Relaxed structures: Pm-3m K3OI(100) on P-3m1 CaCd2As2(0001)

3 cells of K3OI(100) on 5 of CaCd2As2(0001), with [011] along [1-100]; the film is strained by +2.4% and −1.4% in the plane and +0.0% along its normal. The learned potential PET-MAD placed the film on the substrate, for up to three pairs of terminations. DFT then relaxed up to 6 Å on each side of the interface, with the rest of the substrate held and the rest of the film rigid, and the same atoms of each slab alone.

The interface (40 As, 20 Ca, 40 Cd, 12 I, 36 K and 12 O atoms), relaxed in r2SCAN+rVV10:
160
Lattice="0 7.617 0 -10.9942 -3.8085 0 0 0 60.48" pbc="T T F"
Cd -8.797 -2.537 6.742
Cd -6.598 1.271 6.742
Cd -2.201 1.271 6.742
Cd -4.399 5.08 6.742
Cd -0.002 5.08 6.742
As -6.601 -1.268 7.311
As -8.8 2.54 7.311
As -4.402 2.54 7.311
As -0.004 2.54 7.311
As -2.203 6.349 7.311
Ca -10.992 -3.804 9.115
Ca -8.793 0.005 9.115
Ca -4.396 0.005 9.115
Ca -6.595 3.813 9.115
Ca -2.197 3.813 9.115
As -8.796 -2.539 10.797
As -6.597 1.27 10.797
As -2.2 1.27 10.797
As -4.398 5.078 10.797
As -0.001 5.078 10.797
Cd -6.596 -1.27 11.708
Cd -8.795 2.539 11.708
Cd -4.398 2.539 11.708
Cd 0 2.539 11.708
Cd -2.199 6.348 11.708
Cd -8.795 -2.539 13.615
Cd -6.596 1.27 13.615
Cd -2.199 1.27 13.615
Cd -4.398 5.078 13.615
Cd 0 5.078 13.615
As -6.596 -1.27 14.552
As -8.795 2.539 14.552
As -4.398 2.539 14.552
As 0 2.539 14.552
As -2.199 6.348 14.552
Ca -8.795 0 16.239
Ca -4.398 0 16.239
Ca 0 0 16.239
Ca -6.596 3.809 16.239
Ca -2.199 3.809 16.239
As -8.795 -2.539 17.926
As -6.596 1.27 17.926
As -2.199 1.27 17.926
As -4.398 5.078 17.926
As 0 5.078 17.926
Cd -6.596 -1.27 18.863
Cd -8.795 2.539 18.863
Cd -4.398 2.539 18.863
Cd 0 2.539 18.863
Cd -2.199 6.348 18.863
Cd -8.795 -2.539 20.77
Cd -6.596 1.27 20.77
Cd -2.199 1.27 20.77
Cd -4.398 5.078 20.77
Cd 0 5.078 20.77
As -6.596 -1.27 21.707
As -8.795 2.539 21.707
As -4.398 2.539 21.707
As 0 2.539 21.707
As -2.199 6.348 21.707
Ca -8.795 0 23.394
Ca -4.398 0 23.394
Ca 0 0 23.394
Ca -6.596 3.809 23.394
Ca -2.199 3.809 23.394
As -8.795 -2.539 25.081
As -6.596 1.27 25.081
As -2.199 1.27 25.081
As -4.398 5.078 25.081
As 0 5.078 25.081
Cd -6.596 -1.27 26.018
Cd -8.795 2.539 26.018
Cd -4.398 2.539 26.018
Cd 0 2.539 26.018
Cd -2.199 6.348 26.018
Cd -8.795 -2.539 27.925
Cd -6.596 1.27 27.925
Cd -2.199 1.27 27.925
Cd -4.398 5.078 27.925
Cd 0 5.078 27.925
As -10.973 -1.26 28.844
As -8.758 2.535 28.84
As -4.434 2.535 28.839
As -2.218 6.357 28.843
As -6.596 -1.279 28.877
Ca -10.897 3.777 30.383
Ca -2.294 3.778 30.381
Ca -8.597 0.105 30.643
Ca -4.595 0.106 30.642
Ca -6.597 3.792 30.703
As -2.166 1.253 32.005
As -0.031 5.064 32.009
As -8.741 -2.529 32.406
Cd -10.954 -1.279 32.434
As -4.452 5.086 32.401
Cd -2.239 6.336 32.437
As -6.594 1.463 32.705
Cd -6.593 -1.173 33.403
Cd -9.236 2.62 33.362
Cd -3.938 2.627 33.362
K -1.009 0.672 35.145
K -1.172 4.488 35.154
O -10.052 2.557 35.433
O -3.127 2.562 35.433
K -8.494 0.447 35.464
K -4.702 0.461 35.467
O -6.592 -1.275 35.611
K -8.309 4.453 35.687
K -4.878 4.452 35.686
K -10.266 2.512 38.041
K -2.91 2.512 38.04
I -10.308 -1.28 38.065
I -2.872 6.34 38.059
K -6.588 -1.182 38.155
I -6.591 2.495 38.184
O -6.588 -1.275 40.695
K -8.431 0.621 40.694
K -4.753 0.625 40.695
K -1.102 0.621 40.694
O -10.252 2.533 40.695
O -2.923 2.533 40.695
K -8.418 4.434 40.695
K -4.767 4.429 40.694
K -1.089 4.434 40.695
I -10.249 -1.276 43.325
K -6.59 -1.278 43.324
K -10.254 2.53 43.324
I -6.584 2.533 43.325
K -2.925 2.53 43.324
I -2.92 6.341 43.325
O -6.588 -1.275 45.954
K -8.431 0.621 45.953
K -4.753 0.625 45.953
K -1.102 0.621 45.953
O -10.252 2.533 45.954
O -2.923 2.533 45.954
K -8.418 4.434 45.953
K -4.767 4.429 45.953
K -1.089 4.434 45.953
I -10.249 -1.276 48.583
K -6.59 -1.278 48.583
K -10.254 2.53 48.583
I -6.584 2.533 48.583
K -2.925 2.53 48.583
I -2.92 6.341 48.583
O -6.584 -1.279 51.234
K -8.415 0.624 51.175
K -4.753 0.625 51.172
K -1.085 0.624 51.175
O -10.248 2.53 51.234
O -2.919 2.53 51.234
K -8.417 4.433 51.172
K -4.75 4.432 51.175
K -1.088 4.433 51.172
I -10.249 -1.279 53.656
I -6.585 2.53 53.656
I -2.92 6.338 53.656
K -6.584 -1.284 53.756
K -10.249 2.524 53.756
K -2.919 2.524 53.756

The strained slab of Pm-3m K3OI(100) alone (12 I, 36 K and 12 O atoms), relaxed in r2SCAN+rVV10:
60
Lattice="0 7.617 0 -10.9942 -3.8085 0 0 0 32" pbc="T T F"
K -8.428 0.628 6.819
K -4.751 0.63 6.812
K -1.098 0.628 6.819
K -8.416 4.439 6.812
K -4.763 4.436 6.819
K -1.087 4.439 6.812
O -6.592 -1.274 6.946
O -10.257 2.535 6.946
O -2.927 2.535 6.946
I -10.252 -1.27 9.446
I -6.587 2.539 9.446
I -2.922 6.347 9.446
K -6.592 -1.27 9.521
K -10.256 2.538 9.521
K -2.927 2.538 9.521
O -6.59 -1.263 12.127
K -8.433 0.633 12.126
K -4.755 0.637 12.127
K -1.104 0.633 12.126
O -10.255 2.546 12.127
O -2.925 2.546 12.127
K -8.42 4.446 12.127
K -4.769 4.441 12.126
K -1.091 4.446 12.127
I -10.251 -1.264 14.756
K -6.591 -1.266 14.756
K -10.256 2.543 14.756
I -6.586 2.545 14.756
K -2.927 2.542 14.756
I -2.921 6.354 14.756
O -6.59 -1.263 17.386
K -8.433 0.633 17.385
K -4.755 0.637 17.385
K -1.104 0.633 17.385
O -10.255 2.546 17.386
O -2.925 2.546 17.386
K -8.42 4.446 17.385
K -4.769 4.441 17.385
K -1.091 4.446 17.385
I -10.251 -1.264 20.015
K -6.591 -1.266 20.015
K -10.256 2.543 20.015
I -6.586 2.545 20.015
K -2.927 2.542 20.015
I -2.921 6.354 20.015
K -8.416 0.636 22.607
K -4.755 0.637 22.604
K -1.087 0.636 22.607
K -8.419 4.446 22.604
K -4.752 4.445 22.607
K -1.09 4.446 22.604
O -6.586 -1.267 22.666
O -10.25 2.542 22.666
O -2.921 2.542 22.666
I -10.251 -1.267 25.088
I -6.587 2.542 25.088
I -2.922 6.35 25.088
K -6.586 -1.272 25.188
K -10.251 2.536 25.188
K -2.921 2.536 25.188

The interface (40 As, 20 Ca, 40 Cd, 12 I, 36 K and 12 O atoms), relaxed in r2SCAN+rVV10:
160
Lattice="0 7.617 0 -10.9942 -3.8085 0 0 0 61.44" pbc="T T F"
Cd -8.797 -2.537 6.958
Cd -6.598 1.271 6.958
Cd -2.201 1.271 6.958
Cd -4.399 5.08 6.958
Cd -0.002 5.08 6.958
As -6.601 -1.268 7.527
As -8.8 2.54 7.527
As -4.402 2.54 7.527
As -0.004 2.54 7.527
As -2.203 6.349 7.527
Ca -10.992 -3.804 9.332
Ca -8.793 0.005 9.332
Ca -4.396 0.005 9.332
Ca -6.595 3.813 9.332
Ca -2.197 3.813 9.332
As -8.796 -2.539 11.013
As -6.597 1.27 11.013
As -2.2 1.27 11.013
As -4.398 5.078 11.013
As -0.001 5.078 11.013
Cd -6.596 -1.27 11.924
Cd -8.795 2.539 11.924
Cd -4.398 2.539 11.924
Cd 0 2.539 11.924
Cd -2.199 6.348 11.924
Cd -8.795 -2.539 13.831
Cd -6.596 1.27 13.831
Cd -2.199 1.27 13.831
Cd -4.398 5.078 13.831
Cd 0 5.078 13.831
As -6.596 -1.27 14.768
As -8.795 2.539 14.768
As -4.398 2.539 14.768
As 0 2.539 14.768
As -2.199 6.348 14.768
Ca -8.795 0 16.455
Ca -4.398 0 16.455
Ca 0 0 16.455
Ca -6.596 3.809 16.455
Ca -2.199 3.809 16.455
As -8.795 -2.539 18.142
As -6.596 1.27 18.142
As -2.199 1.27 18.142
As -4.398 5.078 18.142
As 0 5.078 18.142
Cd -6.596 -1.27 19.079
Cd -8.795 2.539 19.079
Cd -4.398 2.539 19.079
Cd 0 2.539 19.079
Cd -2.199 6.348 19.079
Cd -8.795 -2.539 20.986
Cd -6.596 1.27 20.986
Cd -2.199 1.27 20.986
Cd -4.398 5.078 20.986
Cd 0 5.078 20.986
As -6.596 -1.27 21.924
As -8.795 2.539 21.924
As -4.398 2.539 21.924
As 0 2.539 21.924
As -2.199 6.348 21.924
Ca -8.795 0 23.61
Ca -4.398 0 23.61
Ca 0 0 23.61
Ca -6.596 3.809 23.61
Ca -2.199 3.809 23.61
As -8.795 -2.539 25.297
As -6.596 1.27 25.297
As -2.199 1.27 25.297
As -4.398 5.078 25.297
As 0 5.078 25.297
Cd -6.596 -1.27 26.234
Cd -8.795 2.539 26.234
Cd -4.398 2.539 26.234
Cd 0 2.539 26.234
Cd -2.199 6.348 26.234
Cd -8.795 -2.539 28.141
Cd -6.596 1.27 28.141
Cd -2.199 1.27 28.141
Cd -4.398 5.078 28.141
Cd 0 5.078 28.141
As -6.589 -1.27 29.062
As -8.784 2.536 29.067
As -4.403 2.538 29.062
As 0 2.538 29.071
As -2.209 6.345 29.066
Ca -8.739 -0.011 30.725
Ca -2.256 3.801 30.73
Ca -0.003 7.583 30.676
Ca -4.434 0.026 30.778
Ca -6.556 3.835 30.777
As -0.002 5.013 32.448
As -8.746 -2.551 32.506
As -2.251 1.263 32.513
As -6.566 1.343 32.594
As -4.426 5.158 32.603
Cd -10.992 -1.365 32.911
Cd -8.854 2.518 33.058
Cd -2.134 6.335 33.084
Cd -6.636 -1.187 33.344
Cd -4.364 2.626 33.346
K -3.75 -0.533 36.147
K -7.337 3.275 36.148
K -0.053 3.325 36.182
I -7.351 -0.642 36.329
I -3.734 3.163 36.339
I -0.054 7.045 36.267
K -9.231 -2.504 38.719
O -3.718 -0.583 38.694
K -9.212 1.344 38.726
K -1.857 1.302 38.722
O -7.373 3.226 38.692
O -0.048 3.245 38.697
K -1.877 5.154 38.73
K -5.556 1.308 38.763
K -5.534 5.119 38.763
I -7.377 -0.576 41.33
K -3.717 -0.579 41.33
K -7.382 3.23 41.33
I -3.712 3.232 41.33
K -0.053 3.23 41.33
I -0.047 7.041 41.33
K -9.224 -2.488 43.959
O -3.716 -0.576 43.96
K -9.211 1.325 43.959
K -5.559 1.32 43.959
K -1.881 1.325 43.959
O -7.38 3.233 43.96
O -0.051 3.233 43.96
K -5.546 5.133 43.959
K -1.894 5.129 43.959
I -7.377 -0.576 46.589
K -3.717 -0.579 46.589
K -7.382 3.23 46.589
I -3.712 3.232 46.589
K -0.053 3.23 46.589
I -0.047 7.041 46.589
K -9.224 -2.488 49.218
O -3.716 -0.576 49.219
K -9.211 1.325 49.218
K -5.559 1.32 49.218
K -1.881 1.325 49.218
O -7.38 3.233 49.219
O -0.051 3.233 49.219
K -5.546 5.133 49.218
K -1.894 5.129 49.218
K -3.721 -0.586 51.824
K -7.386 3.222 51.824
K -0.056 3.223 51.824
I -7.376 -0.583 51.899
I -3.711 3.226 51.899
I -0.046 7.034 51.899
O -3.718 -0.588 54.399
O -7.382 3.221 54.399
O -0.053 3.221 54.399
K -9.215 -2.493 54.525
K -9.205 1.315 54.535
K -5.551 1.315 54.525
K -1.875 1.315 54.535
K -5.54 5.123 54.535
K -1.886 5.124 54.525

The strained slab of Pm-3m K3OI(100) alone (12 I, 36 K and 12 O atoms), relaxed in r2SCAN+rVV10:
60
Lattice="0 7.617 0 -10.9942 -3.8085 0 0 0 32" pbc="T T F"
K -3.716 -0.573 6.835
K -7.381 3.236 6.835
K -0.051 3.236 6.835
I -7.381 -0.571 6.866
I -3.717 3.237 6.866
I -0.052 7.046 6.866
O -3.717 -0.571 9.341
O -7.382 3.238 9.341
O -0.052 3.238 9.341
K -9.216 -2.477 9.378
K -9.213 1.334 9.378
K -5.551 1.331 9.378
K -1.883 1.334 9.378
K -5.548 5.142 9.378
K -1.887 5.14 9.378
I -7.38 -0.567 11.977
K -3.721 -0.57 11.976
K -7.386 3.239 11.976
I -3.716 3.241 11.977
K -0.056 3.239 11.976
I -0.051 7.05 11.977
K -9.227 -2.479 14.605
O -3.719 -0.567 14.606
K -9.214 1.334 14.606
K -5.563 1.329 14.605
K -1.885 1.334 14.606
O -7.384 3.242 14.606
O -0.054 3.242 14.606
K -5.55 5.142 14.606
K -1.898 5.138 14.605
I -7.38 -0.567 17.236
K -3.721 -0.57 17.235
K -7.386 3.239 17.235
I -3.716 3.241 17.236
K -0.056 3.239 17.235
I -0.051 7.05 17.236
K -9.227 -2.479 19.864
O -3.719 -0.567 19.865
K -9.214 1.334 19.865
K -5.563 1.329 19.864
K -1.885 1.334 19.865
O -7.384 3.242 19.865
O -0.054 3.242 19.865
K -5.55 5.142 19.865
K -1.898 5.138 19.864
I -7.379 -0.574 22.545
K -3.725 -0.577 22.471
K -7.389 3.232 22.471
I -3.715 3.235 22.545
K -0.06 3.232 22.471
I -0.05 7.043 22.545
O -3.721 -0.579 25.046
O -7.386 3.23 25.046
O -0.057 3.23 25.046
K -9.219 -2.484 25.172
K -9.208 1.324 25.181
K -5.554 1.324 25.172
K -1.879 1.324 25.181
K -5.544 5.133 25.181
K -1.89 5.133 25.172
